Relaxed point defects in SbSe2MgLi5 (Imm2)

Each is one defect in a periodic cell, named by the atoms that it adds and removes. Nearby atoms may have rearranged, and its site needn't be the most stable one. Unless it was free, the lattice is the bulk crystal's, which may come from another functional.

Mg in place of one Se atom (Li30Mg7Sb6Se11, charge -3, atomic moments summing to 0.2 μB), loosely relaxed in r2SCAN+rVV10:
54
Lattice="-6.683 -6.5337 -3.1163 -8.9106 0 6.2325 -2.2277 6.5337 -9.3488" pbc="T T T"
Mg -11.179 0.031 -10.838
Se -6.6 2.118 -9.27
Li -4.422 2.189 -7.874
Li -8.926 2.258 -7.856
Li -8.962 -2.218 -7.823
Li -11.166 0.021 -7.805
Li -6.677 -0.013 -7.784
Li -6.676 4.229 -7.787
Sb -8.93 0.046 -6.308
Se -4.478 4.325 -6.257
Se -8.881 4.362 -6.259
Sb -13.384 0.051 -6.218
Li -6.708 -4.38 -4.682
Mg -11.106 -0.035 -4.655
Li -4.525 2.221 -4.676
Li -13.352 2.303 -4.661
Li -8.842 2.259 -4.671
Li -11.092 4.292 -4.731
Li -6.672 4.387 -4.731
Li -8.927 -2.264 -4.628
Li -13.399 -2.212 -4.649
Mg -15.617 0.025 -4.614
Mg -6.664 -0.116 -4.543
Se -11.273 -2.198 -3.159
Se -11.096 2.173 -3.175
Se -2.321 2.172 -3.194
Se -6.709 2.384 -3.165
Se -15.638 -2.205 -3.139
Sb -11.157 6.425 -3.075
Mg -6.686 -2.269 -2.929
Li -6.686 0.169 -1.677
Li -11.158 -4.301 -1.562
Li -9.057 -2.295 -1.554
Li -4.314 -2.301 -1.589
Li -13.392 -2.24 -1.632
Li -11.117 -0.017 -1.638
Li -2.226 0.017 -1.587
Li -8.887 2.234 -1.644
Li -4.471 2.233 -1.636
Li -11.172 4.216 -1.506
Li -6.708 -4.407 -1.39
Se -13.351 -4.388 -0.078
Sb -13.333 -0.006 -0.103
Sb -8.939 0.033 0.004
Sb -4.449 -0.029 -0.005
Se -9.029 -4.382 0.08
Li -13.396 -6.462 1.545
Li -11.202 -4.265 1.539
Mg -6.677 -0.014 1.547
Li -8.895 -2.252 1.584
Li -13.409 -2.238 1.602
Mg -11.172 -0.001 1.582
Li -8.955 2.281 1.63
Se -10.979 -2.146 3.112

Mg in place of one Sb atom (Li30Mg7Sb5Se12, charge -3), loosely relaxed in r2SCAN+rVV10:
54
Lattice="-6.683 -6.5337 -3.1163 -8.9106 0 6.2325 -2.2277 6.5337 -9.3488" pbc="T T T"
Mg -10.959 -0.007 -11.006
Se -6.594 2.225 -9.281
Li -8.912 -2.199 -7.914
Li -11.116 0.018 -7.855
Li -6.65 0 -7.881
Li -8.874 2.217 -7.917
Li -15.532 -0.002 -7.775
Li -4.431 2.289 -7.797
Li -6.63 4.281 -7.738
Se -8.862 4.291 -6.309
Sb -13.297 0.012 -6.196
Sb -8.867 0.005 -6.242
Se -4.512 4.328 -6.163
Li -6.675 -4.273 -4.753
Mg -15.78 0.042 -4.775
Li -11.158 4.25 -4.742
Li -6.675 4.326 -4.693
Li -8.874 -2.304 -4.64
Li -13.419 -2.235 -4.63
Mg -11.095 -0.025 -4.634
Mg -6.664 0.032 -4.623
Li -13.394 2.27 -4.597
Li -8.923 2.312 -4.629
Li -4.464 2.302 -4.643
Se -2.294 2.239 -3.198
Se -15.518 -2.232 -3.061
Se -11.117 -2.204 -3.13
Se -6.684 -2.1 -3.136
Se -11.119 2.099 -3.112
Se -6.702 2.209 -3.114
Li -6.686 -4.366 -1.622
Li -13.358 -2.251 -1.61
Li -8.882 -2.279 -1.593
Li -4.475 -2.257 -1.567
Li -11.158 -0.023 -1.586
Li -6.722 0.029 -1.564
Li -4.451 2.213 -1.585
Li -8.953 2.271 -1.577
Li -11.132 4.383 -1.615
Li -11.098 -4.29 -1.523
Li -2.296 -0.023 -1.524
Se -13.315 -4.326 -0.086
Se -8.973 -4.292 0.045
Sb -13.351 -0.007 0.019
Sb -8.958 -0.007 0.005
Sb -4.539 -0.003 0.023
Li -11.147 -4.324 1.515
Li -13.381 -2.332 1.597
Li -8.945 -2.284 1.61
Mg -6.734 -0.019 1.63
Li -8.911 2.274 1.601
Mg -11.145 -0.005 1.658
Se -11.211 -2.227 3.058
Mg -8.915 -0.001 6.006

Mg in place of one Sb atom (Li30Mg7Sb5Se12, charge -2, atomic moments summing to 0.2 μB), loosely relaxed in r2SCAN+rVV10:
54
Lattice="-6.683 -6.5337 -3.1163 -8.9106 0 6.2325 -2.2277 6.5337 -9.3488" pbc="T T T"
Se -6.614 2.21 -9.329
Li -8.91 -2.195 -7.891
Li -6.659 0.002 -7.86
Li -8.877 2.212 -7.895
Li -11.127 0.021 -7.835
Li -4.435 2.269 -7.819
Li -6.627 4.274 -7.763
Se -8.847 4.289 -6.316
Sb -13.312 0.006 -6.19
Sb -8.882 0.004 -6.229
Se -4.479 4.349 -6.217
Li -6.748 -4.293 -4.821
Li -11.094 4.272 -4.818
Mg -15.732 -0.058 -4.706
Li -4.466 2.305 -4.666
Li -6.649 4.323 -4.714
Li -8.835 6.434 -4.698
Li -13.388 -2.254 -4.618
Li -8.903 -2.292 -4.637
Mg -11.111 0.005 -4.635
Mg -6.669 0.003 -4.617
Li -13.387 2.274 -4.614
Li -8.898 2.306 -4.633
Se -2.298 2.241 -3.197
Se -15.517 -2.246 -3.052
Se -11.124 -2.186 -3.127
Se -6.684 -2.168 -3.136
Se -11.124 2.166 -3.123
Se -6.692 2.196 -3.125
Mg -8.778 -6.44 -1.598
Li -13.357 -2.256 -1.593
Li -8.9 -2.27 -1.597
Li -4.47 -2.237 -1.576
Li -11.155 0.001 -1.586
Li -6.706 0.002 -1.564
Li -2.307 0.071 -1.572
Li -4.47 2.221 -1.595
Li -8.935 2.261 -1.589
Li -6.697 -4.368 -1.537
Li -11.132 -4.273 -1.506
Li -11.103 4.38 -1.535
Se -13.342 -4.349 -0.049
Sb -13.359 -0.007 0.008
Sb -8.943 -0.005 -0.004
Sb -4.518 -0.002 0.024
Se -8.988 -4.28 0.06
Li -11.16 -4.323 1.534
Li -13.381 -2.323 1.594
Li -8.948 -2.27 1.598
Mg -11.145 -0.006 1.643
Mg -6.72 -0.018 1.614
Li -8.91 2.259 1.592
Se -11.2 -2.211 3.08
Mg -8.91 -0.004 6.031

Mg in place of one Li atom (Li29Mg7Sb6Se12, charge +1), relaxed in r2SCAN+rVV10:
54
Lattice="-6.683 -6.5337 -3.1163 -8.9106 0 6.2325 -2.2277 6.5337 -9.3488" pbc="T T T"
Mg -11.114 0 -10.829
Se -6.682 2.187 -9.371
Li -8.911 -2.219 -7.859
Li -8.91 2.218 -7.854
Li -4.452 2.229 -7.859
Li -15.601 -0.001 -7.778
Li -11.16 -0.001 -7.805
Li -6.683 0.005 -7.828
Li -6.692 4.215 -7.747
Sb -8.927 0 -6.252
Se -4.472 4.348 -6.255
Sb -13.375 -0.021 -6.225
Se -8.91 4.339 -6.239
Li -6.681 -4.328 -4.747
Li -8.925 -2.256 -4.66
Mg -6.682 0.005 -4.727
Li -8.949 2.27 -4.654
Li -4.429 2.285 -4.663
Li -11.137 4.315 -4.71
Li -6.687 4.327 -4.749
Li -13.373 -2.279 -4.622
Mg -15.601 -0.002 -4.625
Mg -11.144 -0.003 -4.632
Li -13.352 2.263 -4.648
Sb -6.698 -6.515 -3.107
Se -15.599 -2.187 -3.134
Se -11.132 -2.19 -3.133
Se -6.678 -2.135 -3.113
Se -6.681 2.136 -3.109
Se -11.138 2.185 -3.135
Se -2.214 2.186 -3.135
Li -8.975 -2.27 -1.602
Li -4.381 -2.268 -1.596
Li -13.371 -2.224 -1.617
Li -11.147 0.005 -1.605
Mg -6.685 0.003 -1.564
Li -2.21 0.002 -1.577
Li -8.982 2.266 -1.599
Li -4.386 2.26 -1.597
Li -11.165 -4.23 -1.504
Li -6.681 -4.248 -1.508
Li -11.155 4.261 -1.534
Se -13.377 -4.343 -0.007
Se -8.931 -4.349 -0.021
Sb -13.342 0.002 -0.015
Sb -8.925 -0.005 0.02
Sb -4.449 -0.001 0.024
Li -11.145 -4.328 1.518
Li -13.334 -2.273 1.575
Li -8.908 -2.319 1.612
Mg -11.164 -0.002 1.628
Li -8.905 2.315 1.596
Mg -6.687 -0.007 1.678
Se -11.125 -2.18 3.099

Se in place of one Sb atom (Li60Mg12Sb11Se25, charge +1), relaxed in r2SCAN+rVV10:
108
Lattice="0 0 12.4651 0 -13.0674 0 13.3659 0 0" pbc="T T T"
Sb 4.429 0 0.009
Sb 8.94 0 0.009
Se 0.001 0 0.118
Li 2.239 -8.744 1.506
Li 6.684 -8.749 1.518
Li 11.128 -8.744 1.506
Li 2.24 -4.324 1.506
Li 6.684 -4.318 1.517
Li 11.129 -4.324 1.506
Li 0.001 -10.753 1.611
Li 4.462 -10.772 1.589
Li 8.907 -10.772 1.589
Li 0.002 -6.532 1.568
Li 4.464 -6.533 1.553
Li 8.906 -6.533 1.553
Li 0.002 -2.314 1.612
Li 4.462 -2.294 1.589
Li 8.907 -2.295 1.589
Mg 2.221 0 1.619
Mg 6.684 0 1.63
Mg 11.148 0 1.619
Se 2.187 -10.904 3.064
Se 6.684 -10.886 3.103
Se 11.181 -10.904 3.064
Sb 2.23 -6.534 3.129
Sb 6.685 -6.534 3.14
Sb 11.139 -6.534 3.129
Se 2.187 -2.162 3.064
Se 6.685 -2.181 3.103
Se 11.182 -2.163 3.065
Li 0.001 -10.842 4.648
Li 4.46 -10.846 4.634
Li 8.908 -10.846 4.633
Li 0.001 -2.226 4.649
Li 4.46 -2.222 4.634
Li 8.908 -2.222 4.634
Li 2.22 -8.814 4.714
Li 6.684 -8.817 4.717
Li 11.149 -8.814 4.714
Mg 0.001 -6.534 4.739
Mg 4.455 -6.534 4.74
Mg 8.913 -6.534 4.74
Li 2.22 -4.252 4.713
Li 11.149 -4.252 4.714
Li 6.684 -4.25 4.716
Li 2.222 0.001 4.668
Li 6.685 0.001 4.669
Li 11.148 0.001 4.668
Se 0.002 -8.721 6.229
Se 4.442 -8.727 6.225
Se 8.927 -8.727 6.225
Se 0.001 -4.346 6.228
Se 4.442 -4.34 6.225
Se 8.927 -4.34 6.225
Sb 4.451 0 6.247
Sb 8.919 0 6.248
Sb 0.002 0 6.251
Li 6.684 -8.76 7.747
Li 6.684 -4.308 7.746
Li 0.002 -10.784 7.836
Li 4.46 -10.786 7.832
Li 8.91 -10.786 7.832
Li 2.219 -8.758 7.755
Li 11.15 -8.758 7.755
Li 0.002 -6.533 7.784
Li 4.455 -6.533 7.781
Li 8.915 -6.533 7.781
Li 2.219 -4.309 7.755
Li 11.15 -4.309 7.755
Li 0.002 -2.282 7.837
Li 4.46 -2.28 7.832
Li 8.91 -2.281 7.832
Mg 6.684 0 7.843
Mg 2.226 0 7.853
Mg 11.142 0 7.854
Se 6.684 -10.888 9.344
Se 6.685 -2.179 9.344
Se 2.191 -10.911 9.392
Se 11.178 -10.912 9.393
Sb 2.231 -6.534 9.365
Sb 6.685 -6.534 9.353
Sb 11.138 -6.534 9.365
Se 2.192 -2.155 9.393
Se 11.178 -2.155 9.393
Li 2.208 -13.066 10.904
Li 0.001 -10.857 10.898
Li 4.46 -10.833 10.868
Li 8.909 -10.833 10.868
Li 2.237 -8.808 10.948
Li 6.685 -8.812 10.942
Li 11.132 -8.809 10.948
Li 2.237 -4.258 10.947
Li 6.685 -4.255 10.941
Li 11.132 -4.258 10.947
Li 0.002 -2.209 10.899
Li 4.46 -2.234 10.868
Li 8.909 -2.234 10.868
Li 6.685 0.001 10.878
Li 11.162 0.001 10.904
Mg 0.001 -6.534 10.959
Mg 4.463 -6.534 10.964
Mg 8.905 -6.534 10.964
Se 0.001 -8.749 12.455
Se 4.457 -8.716 12.457
Se 8.911 -8.717 12.457
Se 4.457 -4.35 12.457
Se 8.911 -4.35 12.457
Se 0.001 -4.318 12.455

One interstitial Li atom (Li61Mg12Sb12Se24, charge +1), relaxed in r2SCAN+rVV10:
109
Lattice="0 0 12.4651 0 -13.0674 0 13.3659 0 0" pbc="T T T"
Sb 8.908 -0.012 0.015
Sb 13.365 -0.014 0.016
Se 4.451 -4.376 0.083
Li 2.105 -4.316 1.422
Li 6.794 -4.314 1.427
Li 2.211 -8.776 1.504
Li 6.694 -8.775 1.504
Li 11.135 -8.77 1.51
Li 4.453 -6.734 1.485
Li 8.912 -6.547 1.536
Li 13.357 -6.548 1.535
Li 11.133 -4.319 1.509
Li 4.455 -2.174 1.475
Mg 6.671 -13.066 1.6
Li 4.453 -10.784 1.594
Li 8.915 -10.795 1.589
Li 13.356 -10.796 1.589
Li 8.928 -2.288 1.578
Li 13.342 -2.29 1.578
Mg 2.235 -0.001 1.6
Mg 11.135 -0.003 1.613
Li 4.438 -4.462 3.004
Se 2.227 -10.889 3.1
Se 6.678 -10.887 3.101
Se 11.136 -10.89 3.101
Sb 2.27 -6.494 3.128
Sb 6.632 -6.494 3.128
Sb 11.134 -6.541 3.121
Se 2.307 -2.243 3.08
Se 6.603 -2.238 3.082
Se 11.136 -2.193 3.1
Li 4.452 -10.858 4.619
Li 8.916 -10.854 4.621
Li 13.355 -10.854 4.621
Li 8.922 -2.23 4.626
Li 13.347 -2.231 4.626
Li 2.233 -13.059 4.669
Li 6.674 -13.058 4.669
Li 2.214 -8.845 4.716
Li 6.691 -8.844 4.716
Li 11.135 -8.827 4.7
Mg 8.912 -6.535 4.73
Mg 13.356 -6.536 4.731
Li 11.134 -4.255 4.703
Li 4.455 -2.131 4.676
Li 11.136 -0.001 4.656
Mg 4.451 -6.661 4.828
Li 2.147 -4.24 4.785
Li 6.756 -4.239 4.78
Se 4.451 -4.356 6.143
Se 0.007 -8.719 6.205
Se 8.898 -8.718 6.205
Se 8.915 -4.356 6.223
Se 13.353 -4.356 6.224
Sb -0.001 -0.012 6.229
Sb 8.908 -0.011 6.23
Sb 4.453 -13.049 6.261
Se 4.452 -8.771 6.257
Li 11.135 -8.769 7.737
Li 8.911 -10.793 7.816
Li 13.36 -10.793 7.816
Li 2.211 -8.775 7.758
Li 6.693 -8.775 7.759
Li 4.453 -6.552 7.809
Li 8.909 -6.546 7.775
Li 13.362 -6.546 7.776
Li 2.211 -4.31 7.757
Li 6.693 -4.31 7.756
Li 11.134 -4.316 7.753
Li 4.452 -2.283 7.821
Li 8.913 -2.284 7.824
Li 13.358 -2.285 7.824
Mg 6.692 -0.005 7.85
Mg 11.135 -0.008 7.837
Li 4.453 -10.804 7.86
Mg 2.213 -0.005 7.85
Se 2.213 -10.891 9.336
Se 6.691 -10.891 9.336
Se 11.136 -10.894 9.33
Sb 11.136 -6.549 9.349
Se 2.23 -2.193 9.337
Se 6.674 -2.193 9.337
Se 11.135 -2.187 9.331
Sb 2.225 -6.534 9.363
Sb 6.68 -6.534 9.364
Li 4.452 -10.842 10.829
Li 8.911 -10.856 10.86
Li 13.359 -10.857 10.859
Li 2.212 -8.832 10.933
Li 6.693 -8.832 10.934
Li 11.135 -8.831 10.935
Li 2.205 -4.251 10.926
Li 6.698 -4.251 10.927
Li 11.134 -4.258 10.917
Li 4.452 -2.215 10.854
Li 8.914 -2.223 10.852
Li 13.355 -2.224 10.851
Li 2.215 0 10.887
Li 6.692 0 10.887
Li 11.136 -0.007 10.89
Mg 8.916 -6.552 10.955
Mg 13.354 -6.553 10.955
Mg 4.452 -6.544 10.965
Sb 4.453 -13.031 12.446
Se 4.452 -8.751 12.428
Se 8.925 -4.359 12.438
Se 13.341 -4.36 12.437
Se 0.001 -8.723 12.459
Se 8.903 -8.722 12.459

One Li vacancy (Li59Mg12Sb12Se24, charge -1), relaxed in r2SCAN+rVV10:
107
Lattice="0 0 12.4651 0 -13.0674 0 13.3659 0 0" pbc="T T T"
Sb 4.43 -13.063 0.031
Sb 8.918 -13.063 0.028
Se 4.443 -4.359 -0.001
Se 8.906 -4.359 -0.001
Li 6.675 -8.774 1.511
Li 4.428 -6.579 1.547
Li 8.925 -6.581 1.546
Li 13.359 -6.556 1.506
Li 2.208 -4.319 1.526
Li 6.675 -4.31 1.521
Li 11.141 -4.321 1.525
Mg 6.673 -13.065 1.616
Mg 2.149 -12.967 1.625
Mg 11.196 -12.968 1.624
Li 4.447 -10.779 1.64
Li 8.902 -10.779 1.639
Li 2.024 -8.921 1.564
Li 11.329 -8.924 1.565
Li 4.413 -2.267 1.599
Li 8.936 -2.267 1.598
Li 13.359 -2.264 1.558
Se 6.674 -10.891 3.124
Sb 2.21 -6.572 3.121
Sb 11.142 -6.574 3.121
Sb 6.677 -6.54 3.125
Se 2.216 -2.171 3.099
Se 6.675 -2.186 3.108
Se 11.135 -2.172 3.098
Se 2.355 -10.908 3.2
Se 10.993 -10.909 3.2
Li 13.357 -10.884 4.398
Li 4.437 -2.225 4.629
Li 8.913 -2.226 4.629
Li 13.358 -2.207 4.611
Li 2.254 -13.059 4.673
Li 11.096 -13.06 4.673
Li 4.477 -10.866 4.663
Li 8.872 -10.867 4.663
Li 2.234 -8.853 4.725
Li 11.116 -8.855 4.725
Li 6.676 -8.819 4.718
Mg 8.913 -6.551 4.725
Mg 13.357 -6.557 4.727
Mg 4.439 -6.55 4.724
Li 2.208 -4.256 4.678
Li 6.676 -4.255 4.705
Li 11.143 -4.257 4.678
Li 6.675 -0.013 4.675
Sb 13.358 -13.046 6.226
Se 4.464 -8.717 6.242
Se 8.887 -8.718 6.242
Se 13.359 -8.732 6.212
Se 4.449 -4.358 6.211
Se 8.901 -4.359 6.211
Se 13.358 -4.352 6.206
Sb 4.46 -0.024 6.278
Sb 8.89 -0.026 6.279
Li 2.217 -8.765 7.75
Li 11.133 -8.766 7.75
Li 2.217 -4.309 7.728
Li 11.132 -4.309 7.727
Mg 2.207 -13.064 7.848
Mg 11.142 -13.065 7.848
Li 4.445 -10.793 7.845
Li 8.905 -10.793 7.845
Li 13.357 -10.78 7.824
Li 6.675 -8.766 7.764
Li 4.457 -6.535 7.777
Li 8.895 -6.535 7.777
Li 13.359 -6.547 7.764
Li 6.674 -4.316 7.75
Li 4.446 -2.301 7.841
Li 8.904 -2.301 7.842
Li 13.358 -2.277 7.802
Mg 6.674 -0.016 7.886
Se 2.22 -10.884 9.341
Se 11.128 -10.885 9.341
Sb 2.229 -6.524 9.337
Sb 11.123 -6.523 9.338
Se 2.223 -2.193 9.326
Se 11.127 -2.193 9.326
Se 6.674 -10.889 9.354
Sb 6.677 -6.537 9.374
Se 6.674 -2.199 9.366
Li 6.673 -13.059 10.932
Li 4.433 -10.842 10.88
Li 8.915 -10.843 10.879
Mg 13.358 -6.533 10.947
Li 2.217 -4.252 10.941
Li 11.133 -4.252 10.941
Li 4.44 -2.221 10.881
Li 8.907 -2.222 10.88
Li 13.359 -2.236 10.861
Li 2.204 -0.008 10.907
Li 11.144 -0.012 10.907
Li 13.356 -10.832 10.964
Li 2.196 -8.802 10.956
Li 6.675 -8.828 10.965
Li 11.154 -8.802 10.955
Mg 8.909 -6.55 10.974
Mg 4.441 -6.55 10.975
Li 6.674 -4.26 10.96
Se 13.359 -8.671 12.395
Sb 13.358 -0.029 12.447
Se 4.438 -8.729 12.461
Se 8.913 -8.729 12.46
Se 13.358 -4.357 12.45

Li in place of one Mg atom (Li61Mg11Sb12Se24, charge -1), relaxed in r2SCAN+rVV10:
108
Lattice="0 0 12.4651 0 -13.0674 0 13.3659 0 0" pbc="T T T"
Sb 0.001 -0.003 0.014
Sb 4.456 -0.003 0.019
Sb 8.912 -0.003 0.018
Li 6.683 -8.751 1.51
Li 2.229 -8.732 1.529
Li 11.137 -8.732 1.53
Li 2.229 -4.343 1.529
Li 6.683 -4.322 1.509
Li 11.138 -4.343 1.53
Li 0 -10.774 1.601
Li 4.448 -10.777 1.598
Li 8.918 -10.777 1.598
Li 0.001 -6.536 1.602
Li 4.427 -6.536 1.571
Li 8.941 -6.536 1.571
Li 0.001 -2.299 1.602
Li 4.448 -2.296 1.598
Li 8.919 -2.296 1.598
Mg 2.224 -0.003 1.629
Mg 6.683 -0.003 1.627
Mg 11.142 -0.004 1.629
Se 2.224 -10.884 3.108
Se 6.683 -10.883 3.109
Se 11.142 -10.884 3.108
Sb 2.2 -6.537 3.126
Sb 6.685 -6.536 3.126
Sb 11.168 -6.537 3.128
Se 2.225 -2.189 3.109
Se 6.684 -2.19 3.11
Se 11.143 -2.189 3.109
Li 4.43 -10.821 4.636
Li 8.936 -10.821 4.636
Li 4.43 -2.252 4.637
Li 8.937 -2.252 4.637
Li 0 -10.827 4.668
Li 2.136 -8.757 4.714
Li 6.683 -8.804 4.716
Li 11.229 -8.758 4.715
Mg 4.419 -6.537 4.692
Mg 8.948 -6.537 4.692
Li 2.137 -4.316 4.713
Li 6.684 -4.268 4.715
Li 11.232 -4.316 4.714
Li 0.001 -2.246 4.668
Li 2.219 -0.002 4.66
Li 6.684 -0.002 4.662
Li 11.149 -0.002 4.66
Li 0.001 -6.538 4.752
Se 0.001 -8.753 6.248
Se 4.452 -8.713 6.222
Se 8.915 -8.713 6.222
Se 4.452 -4.359 6.221
Se 8.915 -4.359 6.221
Se 0.001 -4.32 6.247
Sb 0.001 -0.003 6.248
Sb 4.453 -0.002 6.238
Sb 8.916 -0.002 6.238
Li 2.191 -8.761 7.728
Li 6.683 -8.753 7.733
Li 11.176 -8.761 7.729
Li 0.001 -6.535 7.669
Li 2.191 -4.312 7.727
Li 6.684 -4.32 7.732
Li 11.176 -4.312 7.728
Li 0.001 -10.773 7.805
Li 4.449 -10.774 7.818
Li 8.918 -10.774 7.818
Li 4.449 -6.535 7.766
Li 8.92 -6.535 7.766
Li 0.001 -2.299 7.805
Li 4.449 -2.298 7.818
Li 8.919 -2.298 7.818
Mg 2.223 -0.003 7.849
Mg 6.683 -0.003 7.842
Mg 11.143 -0.003 7.849
Se 2.235 -10.891 9.343
Se 6.683 -10.887 9.333
Se 11.132 -10.891 9.343
Se 2.236 -2.182 9.344
Se 6.684 -2.185 9.333
Se 11.132 -2.182 9.344
Sb 2.221 -6.536 9.355
Sb 6.685 -6.536 9.356
Sb 11.147 -6.536 9.355
Li 0 -10.842 10.861
Li 4.455 -10.845 10.863
Li 8.912 -10.845 10.863
Li 2.226 -8.817 10.94
Li 6.684 -8.818 10.939
Li 11.142 -8.817 10.941
Li 2.226 -4.256 10.94
Li 6.684 -4.254 10.939
Li 11.142 -4.256 10.941
Li 0.001 -2.231 10.862
Li 4.455 -2.229 10.863
Li 8.912 -2.229 10.863
Li 2.23 -0.002 10.897
Li 6.684 -0.002 10.896
Li 11.138 -0.002 10.897
Mg 0 -6.537 10.963
Mg 4.449 -6.537 10.959
Mg 8.917 -6.537 10.959
Se 0.001 -8.722 12.445
Se 4.463 -8.724 12.443
Se 8.905 -8.724 12.443
Se 0.001 -4.35 12.445
Se 4.462 -4.349 12.443
Se 8.905 -4.349 12.443
